Relaxed structures from a DFT study of S on Hf's site in free-standing monolayer 1T-HfS2

They can include metastable forms and reference structures, such as a clean host or a free molecule. Learned potentials proposed many of the starting structures, and made any amorphous part.

A slab (Hf35S73, charge +2), relaxed in r2SCAN+rVV10:
108
Lattice="21.7999 0 0 -10.8999 18.8793 0 0 0 19" pbc="T T F"
S 18.261 4.107 7.837
S 20.045 0.712 7.877
S 12.684 1.038 7.928
S 16.31 1.014 7.856
S 0.147 4.242 7.946
S 14.568 4.158 7.909
S -1.789 7.343 7.872
S 12.727 7.327 7.934
S 16.376 7.31 7.877
S 1.894 7.362 7.95
S -3.648 10.509 7.89
S 0.002 10.5 7.892
S 3.652 10.477 7.939
S 14.522 10.498 7.925
S 1.79 13.631 7.906
S 5.437 13.575 7.93
S -1.857 13.667 7.923
S 7.232 16.672 7.928
S -0.056 16.793 7.941
S 3.586 16.76 7.902
S 9.021 1.056 8.016
S 10.901 4.183 7.971
S 3.758 4.26 8.035
S 9.098 7.332 7.994
S 5.504 7.352 7.992
S 7.28 10.456 7.966
S 10.9 10.491 7.982
S 9.059 13.542 7.959
S -5.499 13.715 7.979
S 10.784 16.694 7.997
S -3.719 16.827 8.03
S 7.269 4.192 8.06
S 12.675 13.749 8.082
S 5.288 1.036 8.227
S -7.386 16.929 8.248
S 1.509 1.206 8.661
S 10.324 18.356 9.139
Hf 16.373 3.127 9.335
Hf -1.736 3.2 9.251
Hf -3.616 6.3 9.279
Hf 14.556 6.273 9.333
Hf 0.031 6.369 9.307
Hf -5.448 9.444 9.325
Hf -1.824 9.462 9.31
Hf -0.043 12.598 9.334
Hf 1.755 15.714 9.346
Hf 5.349 15.661 9.313
Hf 7.063 18.799 9.28
Hf 3.545 18.854 9.344
Hf 12.728 3.14 9.372
Hf 10.931 6.285 9.404
Hf 9.112 9.417 9.436
Hf 12.735 9.417 9.379
Hf 1.803 9.481 9.353
Hf 5.469 9.457 9.419
Hf 7.223 12.491 9.417
Hf -3.659 12.593 9.352
Hf 3.583 12.57 9.353
Hf 14.515 12.589 9.369
Hf 8.926 15.493 9.422
Hf -1.856 15.744 9.398
Hf -0.047 18.875 9.397
Hf 7.226 0.021 9.491
Hf 9.111 3.152 9.455
Hf 2.047 3.492 9.55
Hf 7.32 6.299 9.479
Hf 3.737 6.43 9.466
Hf 10.923 12.547 9.457
Hf -5.468 15.751 9.493
Hf 5.522 3.159 9.58
Hf -9.038 15.758 9.763
Hf -7.313 18.863 9.922
S 0.329 1.815 10.348
S 18.296 2.022 10.665
S -1.766 5.153 10.729
S 16.423 5.203 10.738
S -3.611 8.339 10.736
S 9.047 17.77 10.71
S 10.952 2.086 10.841
S 14.593 2.07 10.771
S 12.78 5.226 10.805
S -0.027 8.422 10.773
S 10.943 8.377 10.844
S 14.576 8.358 10.776
S -5.448 11.503 10.783
S -1.84 11.529 10.77
S 5.401 11.54 10.846
S 12.736 11.506 10.843
S 1.775 11.553 10.794
S -3.638 14.658 10.848
S -0.026 14.671 10.801
S 3.581 14.669 10.792
S 1.808 17.811 10.803
S 5.411 17.785 10.78
S 5.485 5.333 10.932
S 9.142 5.253 10.885
S 1.812 5.453 10.937
S 7.28 8.419 10.874
S 3.622 8.474 10.866
S 9.06 11.516 10.863
S 7.151 14.625 10.854
S 10.771 14.644 10.91
S -1.808 17.818 10.864
S 7.332 2.107 10.953
S -7.222 14.595 10.961
S 3.678 2.275 11.077
S -5.377 17.793 11.058
S -9.09 17.723 11.163

A slab (Hf35S73), relaxed in r2SCAN+rVV10:
108
Lattice="21.7999 0 0 -10.8999 18.8793 0 0 0 19" pbc="T T F"
S 9.056 1.04 7.915
S 12.743 1.04 7.914
S 7.216 4.166 7.942
S 10.9 4.184 7.9
S 14.584 4.166 7.94
S 5.429 7.323 7.916
S 9.073 7.348 7.901
S 12.727 7.348 7.9
S 16.371 7.324 7.915
S -3.634 10.488 7.896
S 0 10.478 7.892
S 3.634 10.488 7.897
S 7.272 10.516 7.916
S 10.9 10.548 7.942
S 14.528 10.517 7.915
S -1.826 13.641 7.892
S 1.826 13.64 7.892
S 0 16.782 7.896
S 3.672 16.782 7.95
S -1.798 7.309 7.95
S 1.798 7.309 7.951
S -5.469 13.668 7.951
S 5.47 13.668 7.951
S -3.672 16.782 7.95
S 5.32 0.997 8.069
S 16.48 0.997 8.068
S 3.524 4.109 8.069
S 18.276 4.109 8.067
S 9.103 13.773 8.069
S 12.696 13.774 8.069
S 1.654 0.954 8.2
S 20.147 0.954 8.199
S 0.001 4.135 8.153
S -7.319 16.811 8.154
S 7.319 16.811 8.154
S 10.9 16.97 8.2
S 0 0 9.162
Hf 10.9 0 9.34
Hf 9.074 3.146 9.343
Hf 12.727 3.146 9.342
Hf 7.262 6.285 9.344
Hf 10.9 6.293 9.317
Hf 14.538 6.285 9.342
Hf -5.45 9.44 9.34
Hf -1.822 9.445 9.341
Hf 1.822 9.444 9.341
Hf 5.45 9.44 9.341
Hf 9.088 9.448 9.344
Hf 12.712 9.448 9.343
Hf -3.633 12.582 9.341
Hf 0 12.586 9.311
Hf 3.633 12.581 9.341
Hf -1.812 15.735 9.341
Hf 1.811 15.735 9.34
Hf 7.257 0.011 9.376
Hf 14.543 0.011 9.375
Hf 5.414 3.126 9.429
Hf 16.386 3.126 9.427
Hf 0 6.322 9.437
Hf 3.639 6.28 9.377
Hf 18.162 6.28 9.375
Hf 7.281 12.589 9.377
Hf 10.9 12.628 9.43
Hf 14.52 12.589 9.376
Hf -5.427 15.721 9.438
Hf 5.426 15.72 9.437
Hf -1.747 3.187 9.734
Hf 1.748 3.188 9.735
Hf -9.014 15.772 9.736
Hf 9.014 15.772 9.736
Hf -7.268 18.801 9.736
Hf 7.267 18.8 9.735
S 7.292 2.097 10.818
S 10.9 2.097 10.77
S 14.508 2.097 10.817
S 9.089 5.248 10.769
S 12.711 5.248 10.768
S 5.462 5.266 10.819
S 16.338 5.266 10.818
S -3.637 8.41 10.783
S 0 8.447 10.812
S 3.637 8.411 10.784
S 7.266 8.391 10.771
S 10.9 8.384 10.769
S 14.534 8.391 10.77
S -5.435 11.524 10.783
S -1.807 11.543 10.767
S 1.807 11.543 10.767
S 5.435 11.524 10.784
S 9.07 11.516 10.819
S 12.73 11.516 10.819
S -3.584 14.656 10.812
S 0 14.673 10.767
S 3.584 14.656 10.811
S -1.797 17.824 10.783
S 1.798 17.824 10.782
S -1.835 5.367 10.941
S 1.835 5.366 10.942
S -7.169 14.607 10.942
S 7.169 14.607 10.942
S -5.335 17.785 10.941
S 5.335 17.785 10.941
S 3.673 2.121 10.998
S 18.127 2.121 10.996
S 10.9 14.638 10.998
S 0 2.204 11.106
S -8.99 17.777 11.108
S 8.99 17.778 11.107

A slab (Hf35S73, charge +1, net moment 1 μB), relaxed in r2SCAN+rVV10:
108
Lattice="21.7999 0 0 -10.8999 18.8793 0 0 0 19" pbc="T T F"
S 9.052 1.037 7.913
S 12.743 1.036 7.913
S 7.211 4.164 7.938
S 10.897 4.182 7.894
S 14.584 4.164 7.938
S -1.8 7.306 7.949
S 1.795 7.306 7.949
S 5.424 7.322 7.912
S 9.07 7.348 7.895
S 12.725 7.348 7.895
S 16.371 7.323 7.912
S -3.636 10.489 7.893
S -0.003 10.477 7.887
S 3.631 10.489 7.892
S 7.269 10.519 7.913
S 10.898 10.55 7.94
S 14.526 10.518 7.914
S -1.829 13.64 7.889
S 1.824 13.64 7.889
S -0.002 16.78 7.894
S -5.473 13.669 7.952
S 5.469 13.669 7.952
S -3.676 16.781 7.952
S 3.672 16.782 7.952
S 5.317 0.995 8.07
S 16.478 0.995 8.07
S 3.52 4.108 8.07
S 18.275 4.108 8.068
S 9.101 13.773 8.072
S 12.695 13.773 8.072
S 1.651 0.952 8.203
S 20.146 0.953 8.201
S -0.002 4.134 8.154
S -7.321 16.81 8.157
S 7.317 16.811 8.156
S 10.899 16.969 8.203
S 21.798 -0.001 9.167
Hf 10.898 0.001 9.336
Hf 9.072 3.146 9.337
Hf 12.724 3.146 9.337
Hf 7.26 6.284 9.338
Hf 10.898 6.292 9.311
Hf 14.535 6.284 9.337
Hf -1.824 9.442 9.337
Hf 1.819 9.442 9.336
Hf 5.449 9.439 9.335
Hf 9.086 9.447 9.339
Hf 12.709 9.447 9.339
Hf 16.346 9.438 9.335
Hf -3.636 12.581 9.338
Hf -0.002 12.586 9.307
Hf 3.631 12.58 9.338
Hf -1.814 15.735 9.339
Hf 1.81 15.735 9.339
Hf 7.255 0.01 9.378
Hf 14.541 0.01 9.379
Hf 5.412 3.125 9.43
Hf 16.384 3.125 9.429
Hf -0.003 6.32 9.44
Hf 3.636 6.28 9.377
Hf 18.16 6.279 9.376
Hf 7.278 12.589 9.379
Hf 10.898 12.627 9.433
Hf 14.518 12.588 9.379
Hf -5.43 15.72 9.444
Hf 5.425 15.719 9.443
Hf -1.751 3.185 9.736
Hf 1.747 3.186 9.737
Hf -9.018 15.77 9.74
Hf 9.014 15.771 9.739
Hf -7.27 18.801 9.739
Hf 7.265 18.801 9.737
S 7.291 2.098 10.818
S 10.898 2.097 10.767
S 14.504 2.099 10.818
S 9.087 5.247 10.764
S 12.708 5.247 10.764
S 5.461 5.267 10.818
S 16.334 5.267 10.817
S -3.64 8.411 10.782
S -0.002 8.449 10.81
S 3.635 8.412 10.781
S 7.263 8.39 10.767
S 10.897 8.382 10.765
S 14.532 8.39 10.767
S -5.435 11.521 10.783
S -1.809 11.542 10.765
S 1.805 11.542 10.764
S 5.431 11.522 10.783
S 9.068 11.512 10.82
S 12.728 11.512 10.82
S -3.583 14.653 10.813
S -0.002 14.671 10.765
S 3.58 14.653 10.812
S -1.798 17.823 10.783
S 1.794 17.823 10.783
S -1.837 5.367 10.943
S 1.832 5.368 10.943
S -7.171 14.605 10.947
S 7.167 14.606 10.946
S -5.336 17.784 10.945
S 5.333 17.785 10.945
S 3.672 2.121 11
S 18.124 2.122 10.999
S 10.898 14.636 11.002
S -0.002 2.205 11.11
S -8.992 17.775 11.113
S 8.989 17.777 11.11

A slab (Hf35S73, charge +1, net moment 1 μB), relaxed in r2SCAN+rVV10:
108
Lattice="21.7999 0 0 -10.8999 18.8793 0 0 0 19" pbc="T T F"
S 5.437 1.043 8.049
S 16.361 1.044 8.049
S 7.266 4.194 8.048
S 10.9 4.193 8.048
S 14.534 4.195 8.049
S 18.178 4.186 8.049
S 9.082 7.343 8.046
S 12.719 7.344 8.047
S 10.901 10.492 8.049
S 1.716 0.983 8.132
S 9.078 1.04 8.062
S 12.721 1.04 8.062
S 20.072 0.995 8.123
S 0.003 4.205 8.061
S 3.618 4.181 8.05
S -1.813 7.342 8.07
S 1.812 7.342 8.069
S 5.441 7.342 8.054
S 16.358 7.343 8.058
S -3.629 10.492 8.072
S -0.001 10.49 8.076
S 3.629 10.492 8.069
S 7.263 10.497 8.055
S 14.537 10.498 8.059
S -5.449 13.639 8.075
S -1.816 13.636 8.08
S 1.816 13.636 8.079
S 5.448 13.64 8.072
S 9.09 13.657 8.053
S 12.712 13.654 8.052
S -7.259 16.774 8.067
S -3.635 16.779 8.076
S 0 16.777 8.077
S 3.635 16.779 8.075
S 7.261 16.771 8.065
S 10.903 16.909 8.141
Hf 3.628 0.002 9.493
Hf 7.26 0.001 9.505
Hf 10.901 0.001 9.503
Hf 14.544 0 9.504
Hf 18.183 0.006 9.488
Hf -1.807 3.127 9.494
Hf 1.8 3.134 9.505
Hf 5.438 3.143 9.485
Hf 9.079 3.146 9.485
Hf 12.719 3.145 9.486
Hf 16.358 3.143 9.485
Hf -3.626 6.282 9.497
Hf -0.001 6.282 9.511
Hf 3.627 6.283 9.494
Hf 7.264 6.291 9.481
Hf 10.9 6.293 9.482
Hf 14.536 6.291 9.484
Hf -5.449 9.437 9.498
Hf -1.816 9.436 9.512
Hf 1.816 9.436 9.51
Hf 5.449 9.439 9.495
Hf 9.083 9.441 9.483
Hf 12.716 9.442 9.485
Hf -7.268 12.59 9.501
Hf -3.634 12.588 9.515
Hf 0.001 12.585 9.517
Hf 3.636 12.588 9.513
Hf 7.27 12.594 9.493
Hf 10.897 12.594 9.488
Hf -9.083 15.73 9.506
Hf -5.455 15.739 9.512
Hf -1.818 15.733 9.519
Hf 1.819 15.734 9.518
Hf 5.457 15.741 9.513
Hf 9.08 15.744 9.514
S -10.882 18.853 9.49
S 0.001 1.997 10.867
S 3.642 2.098 10.932
S 7.263 2.102 10.927
S 10.9 2.104 10.928
S 14.537 2.102 10.927
S 18.161 2.099 10.93
S -1.813 5.228 10.943
S 1.814 5.231 10.946
S 5.45 5.241 10.922
S 9.083 5.246 10.92
S 12.716 5.245 10.921
S 16.349 5.24 10.925
S -3.638 8.383 10.939
S 0.001 8.389 10.947
S 3.639 8.382 10.936
S 7.271 8.388 10.923
S 10.899 8.391 10.921
S 14.529 8.388 10.926
S -5.46 11.537 10.941
S 1.82 11.534 10.95
S 5.461 11.537 10.937
S 9.085 11.538 10.924
S 12.713 11.538 10.926
S 10.902 14.674 10.937
S -5.468 17.836 10.949
S -1.822 17.838 10.944
S 1.822 17.838 10.944
S 5.469 17.837 10.946
S -9.192 17.892 10.859
S 9.182 17.884 10.864
S -1.818 11.535 10.951
S -7.278 14.695 10.952
S -3.635 14.684 10.952
S 0 14.685 10.954
S 3.636 14.683 10.951
S 7.276 14.692 10.951

A slab (Hf35S73, charge +1, net moment 1 μB), relaxed in r2SCAN+rVV10:
108
Lattice="21.7999 0 0 -10.8999 18.8793 0 0 0 19" pbc="T T F"
S 9.06 1.036 7.919
S 12.748 1.035 7.919
S 7.22 4.165 7.945
S 10.904 4.181 7.902
S 14.589 4.164 7.943
S 5.432 7.323 7.922
S 9.077 7.346 7.904
S 12.731 7.345 7.902
S 16.378 7.321 7.919
S -3.628 10.487 7.901
S 0.005 10.476 7.899
S 3.637 10.487 7.905
S 7.274 10.514 7.922
S 10.903 10.544 7.944
S 14.533 10.515 7.918
S -1.821 13.638 7.898
S 1.83 13.638 7.9
S 0.005 16.778 7.902
S -1.793 7.307 7.957
S 1.803 7.307 7.959
S -5.465 13.667 7.956
S 5.473 13.665 7.958
S -3.668 16.779 7.956
S 3.676 16.779 7.957
S 5.327 0.996 8.07
S 16.482 0.995 8.07
S 3.53 4.111 8.072
S 18.279 4.109 8.07
S 9.105 13.767 8.071
S 12.701 13.767 8.069
S 1.66 0.953 8.191
S 20.151 0.952 8.195
S 0.005 4.136 8.153
S -7.314 16.809 8.152
S 7.32 16.807 8.153
S 10.904 16.964 8.191
S -10.892 18.875 9.154
Hf 10.903 -0.001 9.343
Hf 9.078 3.144 9.346
Hf 12.73 3.145 9.344
Hf 7.266 6.283 9.348
Hf 10.904 6.291 9.32
Hf 14.542 6.283 9.344
Hf -5.448 9.437 9.343
Hf -1.817 9.441 9.347
Hf 1.826 9.44 9.349
Hf 5.455 9.437 9.348
Hf 9.092 9.445 9.347
Hf 12.716 9.446 9.345
Hf -3.63 12.579 9.346
Hf 0.003 12.584 9.319
Hf 3.637 12.579 9.349
Hf -1.809 15.734 9.346
Hf 1.816 15.733 9.347
Hf 7.26 0.008 9.382
Hf 14.547 0.008 9.383
Hf 5.418 3.124 9.433
Hf 16.39 3.124 9.433
Hf 0.004 6.317 9.446
Hf 3.642 6.278 9.384
Hf 18.167 6.278 9.383
Hf 7.285 12.586 9.384
Hf 10.904 12.625 9.432
Hf 14.523 12.588 9.381
Hf -5.425 15.719 9.446
Hf 5.432 15.718 9.446
Hf -1.746 3.183 9.732
Hf 1.754 3.183 9.734
Hf -9.016 15.772 9.732
Hf 9.02 15.769 9.734
Hf -7.267 18.801 9.732
Hf 7.271 18.8 9.732
S 7.296 2.096 10.823
S 10.904 2.095 10.774
S 14.512 2.096 10.823
S 9.094 5.245 10.773
S 12.715 5.245 10.772
S 5.467 5.263 10.825
S 16.341 5.264 10.823
S -3.635 8.409 10.79
S 0.003 8.446 10.82
S 3.641 8.408 10.793
S 7.271 8.388 10.778
S 10.905 8.381 10.772
S 14.538 8.389 10.774
S -5.432 11.522 10.789
S -1.805 11.541 10.774
S 1.81 11.541 10.776
S 5.439 11.522 10.793
S 9.076 11.513 10.825
S 12.733 11.513 10.823
S -3.581 14.654 10.818
S 0.003 14.672 10.775
S 3.587 14.654 10.82
S -1.794 17.823 10.789
S 1.801 17.823 10.79
S -1.83 5.362 10.946
S 1.838 5.361 10.947
S -7.17 14.607 10.945
S 7.176 14.607 10.947
S -5.336 17.785 10.945
S 5.342 17.784 10.946
S 3.677 2.119 10.999
S 18.131 2.118 10.998
S 10.903 14.636 10.999
S 0.004 2.196 11.101
S -8.994 17.778 11.102
S 9.001 17.778 11.101

A slab (Hf35S73), relaxed in HSE06:
108
Lattice="21.8967 0 0 -10.9484 18.9631 0 0 0 19" pbc="T T F"
S 9.092 1.043 7.886
S 12.804 1.042 7.886
S 7.238 4.179 7.918
S 10.947 4.2 7.867
S 14.657 4.179 7.917
S -1.803 7.333 7.927
S 1.802 7.334 7.928
S 5.449 7.352 7.887
S 9.111 7.381 7.868
S 12.784 7.381 7.867
S 16.447 7.352 7.886
S -3.651 10.534 7.86
S 0 10.521 7.854
S 3.65 10.534 7.861
S 7.305 10.567 7.886
S 10.948 10.605 7.918
S 14.591 10.567 7.885
S -5.499 13.734 7.926
S -1.837 13.702 7.853
S 1.836 13.702 7.854
S 5.498 13.734 7.927
S -3.696 16.857 7.926
S -0.001 16.857 7.86
S 3.695 16.857 7.927
S 5.327 0.994 8.07
S 16.569 0.993 8.07
S 3.524 4.117 8.071
S 18.372 4.116 8.071
S 9.144 13.852 8.071
S 12.751 13.852 8.07
S 1.632 0.943 8.234
S 20.262 0.943 8.234
S 0 4.142 8.167
S -7.361 16.892 8.165
S 7.36 16.891 8.167
S 10.947 17.078 8.234
S -0.001 0 9.176
Hf 10.948 0 9.304
Hf 9.112 3.16 9.309
Hf 12.783 3.16 9.308
Hf 7.293 6.311 9.309
Hf 10.948 6.321 9.277
Hf 14.603 6.312 9.308
Hf -5.475 9.481 9.303
Hf -1.83 9.486 9.301
Hf 1.829 9.486 9.301
Hf 5.474 9.481 9.304
Hf 9.128 9.49 9.309
Hf 12.767 9.491 9.308
Hf -3.649 12.636 9.3
Hf -0.001 12.642 9.265
Hf 3.647 12.635 9.301
Hf -1.819 15.804 9.301
Hf 1.818 15.804 9.301
Hf 7.29 0.011 9.351
Hf 14.606 0.011 9.351
Hf 5.433 3.137 9.415
Hf 16.462 3.137 9.414
Hf 3.654 6.308 9.352
Hf 18.242 6.308 9.351
Hf -0.001 6.353 9.423
Hf 7.312 12.643 9.351
Hf 14.584 12.644 9.35
Hf 10.948 12.688 9.414
Hf -5.447 15.786 9.421
Hf 5.445 15.786 9.422
Hf -1.749 3.211 9.763
Hf 1.748 3.212 9.763
Hf -9.042 15.842 9.761
Hf 9.041 15.842 9.763
Hf -7.294 18.872 9.761
Hf 7.292 18.871 9.763
S 10.948 2.105 10.73
S 9.131 5.271 10.728
S 12.765 5.272 10.727
S 7.297 8.428 10.73
S 10.948 8.419 10.727
S 14.598 8.428 10.73
S -3.654 8.453 10.744
S 3.653 8.453 10.745
S -5.455 11.572 10.744
S -1.814 11.595 10.721
S 1.812 11.595 10.721
S 5.453 11.572 10.745
S -0.001 14.735 10.721
S -1.802 17.9 10.744
S 1.8 17.9 10.744
S 7.329 2.106 10.789
S 14.566 2.106 10.789
S 5.489 5.294 10.79
S 16.407 5.294 10.789
S -0.001 8.496 10.776
S 9.107 11.561 10.789
S 12.789 11.562 10.789
S -3.592 14.715 10.775
S 3.59 14.715 10.776
S -1.848 5.414 10.932
S 1.846 5.413 10.932
S -7.184 14.657 10.93
S 7.183 14.656 10.932
S -5.338 17.855 10.93
S 5.336 17.855 10.931
S 3.695 2.133 10.997
S 18.2 2.133 10.996
S 10.948 14.696 10.996
S 0 2.261 11.147
S -8.99 17.832 11.145
S 8.989 17.832 11.146

A slab (Hf35S73, charge -1, net moment 1 μB), relaxed in r2SCAN+rVV10:
108
Lattice="21.7999 0 0 -10.8999 18.8793 0 0 0 19" pbc="T T F"
S 1.802 7.317 7.839
S 5.437 7.322 7.824
S 9.071 7.348 7.836
S 12.707 7.364 7.849
S -0.007 10.486 7.829
S 3.633 10.489 7.809
S 7.277 10.509 7.824
S 1.816 13.643 7.83
S 5.464 13.661 7.838
S 9.052 1.034 7.891
S 12.699 1.05 7.858
S 16.337 1.051 7.883
S 19.81 1.15 7.856
S 3.568 4.099 7.941
S 0.024 4.153 7.936
S 7.223 4.157 7.884
S 10.876 4.192 7.851
S 14.519 4.203 7.851
S 18.158 4.205 7.881
S -1.82 7.333 7.851
S 16.34 7.356 7.856
S -3.638 10.501 7.864
S 10.911 10.545 7.882
S 14.531 10.523 7.889
S -1.827 13.642 7.877
S 9.134 13.739 7.94
S -0.013 16.78 7.866
S 3.639 16.79 7.852
S 7.316 16.782 7.936
S 5.354 0.965 8.049
S -5.45 13.667 7.956
S 12.742 13.76 8.048
S -3.662 16.766 7.957
S 1.828 0.881 8.053
S 11.053 16.857 8.053
S -7.277 16.788 8.173
S -10.696 18.762 8.925
Hf 5.448 9.442 9.249
Hf 10.912 0.002 9.31
Hf 14.558 0.016 9.301
Hf 9.068 3.147 9.307
Hf 12.712 3.148 9.283
Hf 16.355 3.144 9.289
Hf -0.026 6.281 9.305
Hf 3.621 6.262 9.26
Hf 7.251 6.285 9.27
Hf 10.892 6.298 9.269
Hf 14.529 6.296 9.282
Hf 18.164 6.265 9.299
Hf -1.817 9.429 9.283
Hf 1.821 9.427 9.253
Hf 16.354 9.428 9.307
Hf 9.082 9.457 9.27
Hf 12.708 9.452 9.306
Hf -3.62 12.569 9.336
Hf 0.014 12.579 9.27
Hf 3.648 12.59 9.253
Hf 7.289 12.615 9.259
Hf -1.793 15.731 9.338
Hf 1.828 15.739 9.285
Hf 5.451 15.764 9.305
Hf 7.273 0.007 9.372
Hf 18.22 0.015 9.389
Hf 5.405 3.116 9.363
Hf 19.998 3.097 9.389
Hf 10.904 12.639 9.362
Hf 14.532 12.575 9.371
Hf 1.713 3.137 9.537
Hf -5.399 15.705 9.465
Hf 9.044 15.828 9.537
Hf -8.983 15.753 9.75
Hf -7.241 18.782 9.752
S 10.897 2.107 10.735
S 14.509 2.113 10.734
S 5.441 5.271 10.735
S 9.072 5.26 10.718
S 12.698 5.256 10.715
S 16.325 5.259 10.733
S -3.63 8.401 10.728
S 0.012 8.406 10.714
S 3.638 8.392 10.685
S 7.255 8.397 10.693
S 10.88 8.393 10.717
S 14.524 8.389 10.733
S -1.781 11.52 10.733
S 1.835 11.527 10.691
S 5.452 11.533 10.685
S 9.056 11.531 10.734
S 0.033 14.661 10.734
S 3.627 14.666 10.714
S 1.809 17.822 10.731
S 7.284 2.114 10.788
S 18.11 2.131 10.804
S -0.052 2.166 10.838
S -1.84 5.3 10.761
S 1.814 5.316 10.786
S -5.422 11.505 10.772
S 12.711 11.513 10.786
S -3.552 14.636 10.823
S 7.203 14.65 10.785
S -1.776 17.822 10.773
S 5.391 17.822 10.762
S 8.999 17.841 10.838
S 3.635 2.149 10.913
S 10.856 14.655 10.913
S -7.145 14.571 10.953
S -5.293 17.781 10.953
S -8.871 17.706 11.191

A slab (Hf35S73, charge -1, net moment 1 μB), relaxed in r2SCAN+rVV10:
108
Lattice="21.7999 0 0 -10.8999 18.8793 0 0 0 19" pbc="T T F"
S 19.827 1.173 7.811
S 16.242 1.08 7.915
S 12.687 1.048 8.038
S 0.033 4.207 7.999
S 14.485 4.219 7.995
S 18.125 4.243 7.951
S 1.825 7.339 8.044
S -1.802 7.358 8.013
S 12.692 7.362 8.044
S 16.327 7.372 8.014
S 0.007 10.492 8.045
S 3.637 10.48 8.046
S 1.813 13.633 8.042
S 5.458 13.615 8.03
S 7.294 16.718 7.966
S 3.612 16.782 8.01
S 1.885 0.984 8.146
S 5.455 1.014 8.138
S 9.069 1.04 8.092
S 3.641 4.177 8.07
S 7.258 4.186 8.079
S 10.873 4.2 8.053
S 5.449 7.337 8.06
S 9.073 7.35 8.066
S -3.631 10.505 8.052
S 7.273 10.487 8.057
S 10.899 10.513 8.088
S 14.523 10.509 8.067
S -1.818 13.643 8.079
S 9.116 13.621 8.059
S -5.442 13.658 8.115
S -3.642 16.776 8.126
S -0.014 16.78 8.066
S 12.719 13.709 8.177
S -7.281 16.735 8.211
S 10.954 16.86 8.231
Hf 18.15 0.084 9.187
Hf -1.789 3.096 9.386
Hf 16.355 3.179 9.384
Hf -3.617 6.273 9.415
Hf 14.532 6.301 9.447
Hf 5.437 15.76 9.419
Hf 10.888 0.007 9.505
Hf 14.529 0.012 9.467
Hf 1.75 3.035 9.501
Hf 5.413 3.127 9.52
Hf 9.066 3.141 9.513
Hf 12.711 3.148 9.464
Hf 3.601 6.237 9.495
Hf 0.002 6.253 9.473
Hf 7.249 6.28 9.5
Hf 10.89 6.287 9.491
Hf -5.438 9.433 9.479
Hf -1.813 9.423 9.475
Hf 1.815 9.418 9.486
Hf 5.432 9.409 9.492
Hf 9.083 9.436 9.51
Hf 12.718 9.438 9.501
Hf -7.254 12.588 9.515
Hf -3.629 12.581 9.521
Hf 0 12.575 9.492
Hf 3.631 12.583 9.469
Hf 7.25 12.556 9.487
Hf -1.809 15.735 9.537
Hf 1.814 15.733 9.48
Hf 9.036 15.656 9.49
S 10.723 18.57 9.49
Hf 7.241 0.005 9.574
Hf 10.93 12.591 9.558
Hf -5.422 15.752 9.605
Hf -7.326 18.875 9.62
Hf -8.999 15.76 9.806
S 18.13 2.06 10.782
S 5.509 17.865 10.806
S 9.119 17.909 10.753
S -0.09 2.134 10.858
S 10.914 2.107 10.934
S 14.548 2.114 10.87
S -1.851 5.239 10.857
S 1.798 5.247 10.925
S 12.724 5.248 10.905
S 16.348 5.235 10.861
S 5.444 5.253 10.946
S 9.084 5.253 10.94
S -3.635 8.376 10.895
S -0.004 8.382 10.91
S 3.631 8.391 10.926
S 7.259 8.392 10.937
S 10.9 8.389 10.939
S 14.538 8.379 10.916
S -5.437 11.511 10.945
S -1.798 11.518 10.933
S 1.83 11.535 10.918
S 5.447 11.544 10.921
S 9.06 11.536 10.947
S 0.031 14.673 10.939
S 3.656 14.694 10.892
S 7.237 14.703 10.917
S 1.84 17.83 10.914
S 3.628 2.133 10.998
S 7.275 2.117 10.976
S 12.726 11.52 10.969
S -3.587 14.653 10.992
S 10.828 14.675 11.013
S -5.383 17.815 11.041
S -1.777 17.824 10.972
S -7.185 14.602 11.072
S -8.893 17.748 11.189
